Relaxed crystal structures

Mg4Te3S (Pmm2), relaxed in HSEsol:
{"group": "Pmm2", "cell": {"a": 4.4, "b": 8.86, "c": 6.149}, "sites": [["Mg", "1a", 0, 0, 0], ["Mg", "1b", 0, 0.5, 0.062], ["Mg", "2h", 0.5, 0.2738, 0.4967], ["Te", "1c", 0.5, 0, 0.2702], ["Te", "2g", 0, 0.2645, 0.7663], ["S", "1d", 0.5, 0.5, 0.263]]}

Mg31SnTe24S8 (Cmm2), relaxed in HSEsol:
{"group": "Cmm2", "cell": {"a": 17.844, "b": 17.686, "c": 12.276}, "sites": [["Sn", "2a", 0, 0, 0.0558], ["Mg", "2b", 0, 0.5, 0.031], ["Mg", "4d", 0.2634, 0, 0.0276], ["Mg", "2a", 0, 0, 0.5254], ["Mg", "2b", 0, 0.5, 0.531], ["Mg", "4d", 0.2513, 0, 0.5342], ["Mg", "4e", 0, 0.2491, 0.0043], ["Mg", "4c", 0.25, 0.25, -0.0021], ["Mg", "4e", 0, 0.2458, 0.496], ["Mg", "4c", 0.25, 0.25, 0.509], ["S", "4d", 0.1507, 0, 0.138], ["S", "4d", 0.3808, 0, 0.1354], ["S", "4d", 0.124, 0, 0.629], ["S", "4d", 0.3766, 0, 0.6323], ["Te", "8f", 0.1264, 0.2495, 0.1342], ["Te", "8f", 0.122, 0.2474, 0.6355], ["Te", "4e", 0, 0.1156, 0.3718], ["Te", "4e", 0, 0.3808, 0.3847], ["Te", "8f", 0.2533, 0.1193, 0.3893], ["Te", "4e", 0, 0.1153, 0.8844], ["Te", "4e", 0, 0.3808, 0.8839], ["Te", "8f", 0.2519, 0.1179, 0.8788], ["Mg", "8f", 0.1325, 0.1126, 0.25], ["Mg", "8f", 0.3758, 0.1141, 0.2512], ["Mg", "8f", 0.1258, 0.1111, 0.7492], ["Mg", "8f", 0.377, 0.1145, 0.7472]]}

Mg31PoTe24S8 (Cm), relaxed in HSEsol:
{"group": "Cm", "cell": {"a": 17.635, "b": 17.761, "c": 12.376, "beta": 89.63}, "sites": [["Po", "2a", 0.9544, 0, 0.9498], ["Mg", "2a", 0.245, 0, 0.0088], ["Mg", "2a", 0.4989, 0, -0.0004], ["Mg", "2a", 0.7479, 0, -0.0029], ["Mg", "2a", 0, 0, 0.498], ["Mg", "2a", 0.25, 0, 0.5], ["Mg", "2a", 0.5, 0, 0.5008], ["Mg", "2a", 0.7502, 0, 0.4994], ["Te", "2a", 0.1209, 0, 0.1368], ["Te", "2a", 0.3746, 0, 0.1346], ["Te", "2a", 0.6229, 0, 0.1339], ["Te", "2a", 0.8637, 0, 0.1488], ["Te", "2a", 0.1237, 0, 0.6354], ["Te", "2a", 0.3743, 0, 0.6351], ["Te", "2a", 0.6253, 0, 0.6348], ["Te", "2a", 0.8748, 0, 0.6331], ["Mg", "4b", 0.0017, 0.2558, 0.0369], ["Mg", "4b", 0.2499, 0.2487, 0.0312], ["Mg", "4b", -0.0003, 0.2508, 0.5319], ["Mg", "4b", 0.2492, 0.2499, 0.5282], ["S", "4b", 0.1256, 0.2498, 0.1341], ["S", "4b", 0.3755, 0.248, 0.1327], ["S", "4b", 0.1254, 0.251, 0.6309], ["S", "4b", 0.3725, 0.248, 0.6284], ["Te", "4b", 0.0018, 0.1333, 0.3849], ["Te", "4b", 0.25, 0.1321, 0.3842], ["Te", "4b", 0.5003, 0.1319, 0.3837], ["Te", "4b", 0.7502, 0.1315, 0.3819], ["Te", "4b", -0.0027, 0.1514, 0.8693], ["Te", "4b", 0.2494, 0.1306, 0.8851], ["Te", "4b", 0.4993, 0.1312, 0.8816], ["Te", "4b", 0.7491, 0.1332, 0.8842], ["Mg", "4b", 0.1269, 0.1325, 0.2468], ["Mg", "4b", 0.3751, 0.1346, 0.2505], ["Mg", "4b", 0.6253, 0.1363, 0.2485], ["Mg", "4b", 0.8777, 0.1423, 0.2534], ["Mg", "4b", 0.1286, 0.1373, 0.7458], ["Mg", "4b", 0.3735, 0.1366, 0.7486], ["Mg", "4b", 0.6252, 0.1366, 0.7485], ["Mg", "4b", 0.8702, 0.1384, 0.7425]]}

Mg23SnTe18S6 (Amm2), relaxed in HSEsol:
{"group": "Amm2", "cell": {"a": 13.188, "b": 17.986, "c": 12.242}, "sites": [["Sn", "2a", 0, 0, -0.023], ["Mg", "2a", 0, 0, 0.5064], ["Mg", "4c", 0.3338, 0, 0], ["Mg", "4c", 0.3311, 0, 0.5002], ["Mg", "4d", 0, 0.257, 0.0342], ["Mg", "8f", 0.3352, 0.2491, 0.0287], ["Te", "4c", 0.1681, 0, 0.1391], ["Te", "4c", 0.1672, 0, 0.6415], ["Te", "2b", 0.5, 0, 0.1369], ["Te", "2b", 0.5, 0, 0.6336], ["S", "8f", 0.1695, 0.2485, 0.1292], ["S", "4e", 0.5, 0.2496, 0.1325], ["Te", "4d", 0, 0.1271, 0.3853], ["Te", "4d", 0, 0.1537, 0.8709], ["Te", "8f", 0.3331, 0.132, 0.3844], ["Te", "8f", 0.3346, 0.1313, 0.8833], ["Mg", "8f", 0.1659, 0.1381, 0.2491], ["Mg", "8f", 0.17, 0.1397, 0.7456], ["Mg", "4e", 0.5, 0.1368, 0.2484], ["Mg", "4e", 0.5, 0.1362, 0.7457]]}

Mg31SiTe24S8 (Cmm2), relaxed in HSEsol:
{"group": "Cmm2", "cell": {"a": 17.577, "b": 17.84, "c": 12.274}, "sites": [["Si", "2a", 0, 0, 0.9874], ["Mg", "2b", 0, 0.5, 0.0019], ["Mg", "4d", 0.2481, 0, 0.9991], ["Mg", "2a", 0, 0, 0.5023], ["Mg", "2b", 0, 0.5, 0.5001], ["Mg", "4d", 0.248, 0, 0.5008], ["Mg", "4e", 0, 0.2558, 0.0324], ["Mg", "4c", 0.25, 0.25, 0.0312], ["Mg", "4e", 0, 0.2507, 0.5312], ["Mg", "4c", 0.25, 0.25, 0.5279], ["Te", "4d", 0.1191, 0, 0.1315], ["Te", "4d", 0.3732, 0, 0.1357], ["Te", "4d", 0.1242, 0, 0.6393], ["Te", "4d", 0.3741, 0, 0.6342], ["S", "8f", 0.125, 0.2512, 0.1327], ["S", "8f", 0.1258, 0.2513, 0.6302], ["Te", "4e", 0, 0.1319, 0.3852], ["Te", "4e", 0, 0.368, 0.3832], ["Te", "8f", 0.248, 0.1312, 0.3821], ["Te", "4e", 0, 0.1426, 0.8823], ["Te", "4e", 0, 0.3709, 0.8819], ["Te", "8f", 0.2496, 0.1323, 0.8841], ["Mg", "8f", 0.123, 0.1374, 0.2467], ["Mg", "8f", 0.3741, 0.1361, 0.2494], ["Mg", "8f", 0.1249, 0.1391, 0.748], ["Mg", "8f", 0.3745, 0.1363, 0.748]]}

Mg31GeTe24S8 (Cmm2), relaxed in HSEsol:
{"group": "Cmm2", "cell": {"a": 17.597, "b": 17.811, "c": 12.305}, "sites": [["Ge", "2a", 0, 0, 0.993], ["Mg", "2b", 0, 0.5, 0.0013], ["Mg", "4d", 0.2493, 0, 1.0001], ["Mg", "2a", 0, 0, 0.5014], ["Mg", "2b", 0, 0.5, 0.5005], ["Mg", "4d", 0.2488, 0, 0.5005], ["Mg", "4e", 0, 0.2542, 0.0319], ["Mg", "4c", 0.25, 0.25, 0.0311], ["Mg", "4e", 0, 0.2506, 0.5317], ["Mg", "4c", 0.25, 0.25, 0.5291], ["Te", "4d", 0.1238, 0, 0.137], ["Te", "4d", 0.3743, 0, 0.1359], ["Te", "4d", 0.1246, 0, 0.6376], ["Te", "4d", 0.3744, 0, 0.6348], ["S", "8f", 0.125, 0.2509, 0.1325], ["S", "8f", 0.1258, 0.2512, 0.6306], ["Te", "4e", 0, 0.1323, 0.385], ["Te", "4e", 0, 0.3679, 0.3837], ["Te", "8f", 0.2491, 0.1317, 0.3829], ["Te", "4e", 0, 0.1414, 0.8798], ["Te", "4e", 0, 0.3701, 0.8823], ["Te", "8f", 0.2496, 0.1322, 0.8842], ["Mg", "8f", 0.124, 0.138, 0.2487], ["Mg", "8f", 0.3746, 0.1363, 0.2493], ["Mg", "8f", 0.1255, 0.1385, 0.7473], ["Mg", "8f", 0.3745, 0.1364, 0.7485]]}

Mg31SnTe24S8 (Cm), relaxed in HSEsol:
{"group": "Cm", "cell": {"a": 17.941, "b": 17.573, "c": 12.284, "beta": 90.19}, "sites": [["Sn", "2a", 0.1319, 0, 0.2222], ["Mg", "2a", 0.3742, 0, 0.2498], ["Mg", "2a", 0.6353, 0, 0.249], ["Mg", "2a", 0.8498, 0, 0.2558], ["Mg", "2a", 0.1373, 0, 0.7529], ["Mg", "2a", 0.3646, 0, 0.745], ["Mg", "2a", 0.6365, 0, 0.7487], ["Mg", "2a", 0.8619, 0, 0.746], ["Te", "2a", 0.975, 0, 0.1295], ["Te", "2a", 0.5048, 0, 0.1306], ["Te", "2a", 0.0007, 0, 0.6388], ["Te", "2a", 0.5011, 0, 0.6335], ["S", "2a", 0.2754, 0, 0.1181], ["S", "2a", 0.7443, 0, 0.13], ["S", "2a", 0.2488, 0, 0.6336], ["S", "2a", 0.7483, 0, 0.6315], ["Mg", "4b", 0.1373, 0.2492, 0.2448], ["Mg", "4b", 0.3634, 0.2503, 0.2497], ["Mg", "4b", 0.1373, 0.2465, 0.7514], ["Mg", "4b", 0.3634, 0.2504, 0.7413], ["Te", "4b", -0.0007, 0.2495, 0.1358], ["Te", "4b", 0.0019, 0.2482, 0.6355], ["S", "4b", 0.2514, 0.2496, 0.1317], ["S", "4b", 0.2478, 0.2476, 0.6312], ["Mg", "4b", 0.9956, 0.1253, 0.9978], ["Mg", "4b", 0.5007, 0.1262, -0.0025], ["Mg", "4b", -0.0016, 0.1233, 0.5007], ["Mg", "4b", 0.5008, 0.1265, 0.5004], ["Mg", "4b", 0.2579, 0.1247, 0.0278], ["Mg", "4b", 0.7499, 0.1253, 0.0294], ["Mg", "4b", 0.2497, 0.1231, 0.5297], ["Mg", "4b", 0.7472, 0.1263, 0.5326], ["Te", "4b", 0.1301, 0.1238, 0.3832], ["Te", "4b", 0.3684, 0.1253, 0.3858], ["Te", "4b", 0.6316, 0.1266, 0.3826], ["Te", "4b", 0.8654, 0.1257, 0.388], ["Te", "4b", 0.1323, 0.1233, 0.8923], ["Te", "4b", 0.3711, 0.1266, 0.8763], ["Te", "4b", 0.6323, 0.1263, 0.8823], ["Te", "4b", 0.8653, 0.1262, 0.8788]]}

Mg31SnTe24S8 (Cm), relaxed in HSEsol:
{"group": "Cm", "cell": {"a": 17.767, "b": 17.766, "c": 12.313, "beta": 90.14}, "sites": [["Sn", "2a", 0.9051, 0, 0.9387], ["Mg", "2a", 0.2542, 0, 0.0342], ["Mg", "2a", 0.4969, 0, 0.0309], ["Mg", "2a", 0.733, 0, 0.032], ["Mg", "2a", 0.0002, 0, 0.529], ["Mg", "2a", 0.2518, 0, 0.53], ["Mg", "2a", 0.5006, 0, 0.5319], ["Mg", "2a", 0.751, 0, 0.5341], ["S", "2a", 0.1379, 0, 0.1308], ["S", "2a", 0.3775, 0, 0.1348], ["S", "2a", 0.6171, 0, 0.1374], ["S", "2a", 0.854, 0, 0.1399], ["S", "2a", 0.1259, 0, 0.6292], ["S", "2a", 0.3764, 0, 0.6316], ["S", "2a", 0.6255, 0, 0.6326], ["S", "2a", 0.8767, 0, 0.6353], ["Mg", "4b", 0.0002, 0.2521, 0.0057], ["Mg", "4b", 0.2487, 0.2486, 0.0003], ["Mg", "4b", 0.001, 0.248, 0.4972], ["Mg", "4b", 0.2479, 0.2493, 0.5], ["Te", "4b", 0.1258, 0.25, 0.1371], ["Te", "4b", 0.3738, 0.2495, 0.135], ["Te", "4b", 0.1242, 0.2491, 0.6353], ["Te", "4b", 0.375, 0.2468, 0.6288], ["Te", "4b", 0.0012, 0.1165, 0.379], ["Te", "4b", 0.2499, 0.1182, 0.3844], ["Te", "4b", 0.4996, 0.1182, 0.3851], ["Te", "4b", 0.7493, 0.1176, 0.3864], ["Te", "4b", 0.0031, 0.1237, 0.8779], ["Te", "4b", 0.2526, 0.1173, 0.882], ["Te", "4b", 0.5011, 0.1179, 0.8832], ["Te", "4b", 0.7503, 0.1187, 0.8818], ["Mg", "4b", 0.1278, 0.1083, 0.2438], ["Mg", "4b", 0.3744, 0.113, 0.2514], ["Mg", "4b", 0.6239, 0.1143, 0.2525], ["Mg", "4b", 0.8732, 0.1153, 0.2512], ["Mg", "4b", 0.1294, 0.1116, 0.7466], ["Mg", "4b", 0.3765, 0.1128, 0.7483], ["Mg", "4b", 0.6245, 0.1139, 0.7474], ["Mg", "4b", 0.8758, 0.1198, 0.7415]]}
